Relaxed crystal structures

SnWO4 (Cc), relaxed in HSE06:
{"group": "Cc", "cell": {"a": 12.215, "b": 4.988, "c": 5.628, "beta": 102.88}, "sites": [["W", "4a", 0.25, 0.2541, 0.045], ["Sn", "4a", -0.0092, 0.2858, 0.2767], ["O", "4a", 0.2107, 0.0027, 0.7291], ["O", "4a", 0.3007, 0.4967, 0.2814], ["O", "4a", 0.1114, 0.3971, 0.9382], ["O", "4a", 0.3988, 0.101, 0.0512]]}

SnWO4 (P2/c), relaxed in HSE06:
{"group": "P2/c", "cell": {"a": 5.039, "b": 7.717, "c": 5.009, "beta": 84.62}, "sites": [["W", "2e", 0, 0.137, 0.25], ["Sn", "2f", 0.5, 0.7275, 0.25], ["O", "4g", 0.2095, 0.9193, 0.4195], ["O", "4g", 0.2296, 0.2792, 0.3708]]}

PbWO4 (Cc), relaxed in HSE06:
{"group": "Cc", "cell": {"a": 12.24, "b": 5.067, "c": 5.699, "beta": 103.02}, "sites": [["W", "4a", 0.25, 0.2517, 0.045], ["Pb", "4a", -0.0073, 0.2697, 0.2443], ["O", "4a", 0.2064, 0.0019, 0.7203], ["O", "4a", 0.2987, 0.4878, 0.2807], ["O", "4a", 0.1107, 0.3917, 0.9291], ["O", "4a", 0.3932, 0.1135, 0.0387]]}

Bi2WO6 (Fmm2), relaxed in HSE06:
{"group": "Fmm2", "cell": {"a": 5.504, "b": 16.563, "c": 5.607}, "sites": [["W", "4a", 0, 0, 0], ["Bi", "8c", 0, 0.3256, 0.0711], ["O", "8d", 0.2476, 0, 0.2033], ["O", "8c", 0, 0.11, 0.9304], ["O", "8b", 0.25, 0.25, 0.2606]]}

MgSn2WO6 (R3m), relaxed in HSE06:
{"group": "R3m", "cell": {"a": 5.684, "c": 14.189}, "sites": [["Mg", "3a", 0, 0, 0], ["Sn", "3a", 0, 0, 0.2261], ["Sn", "3a", 0, 0, 0.7197], ["W", "3a", 0, 0, 0.5111], ["O", "9b", 0.1506, 0.8494, 0.6056], ["O", "9b", 0.1677, 0.8323, 0.115]]}
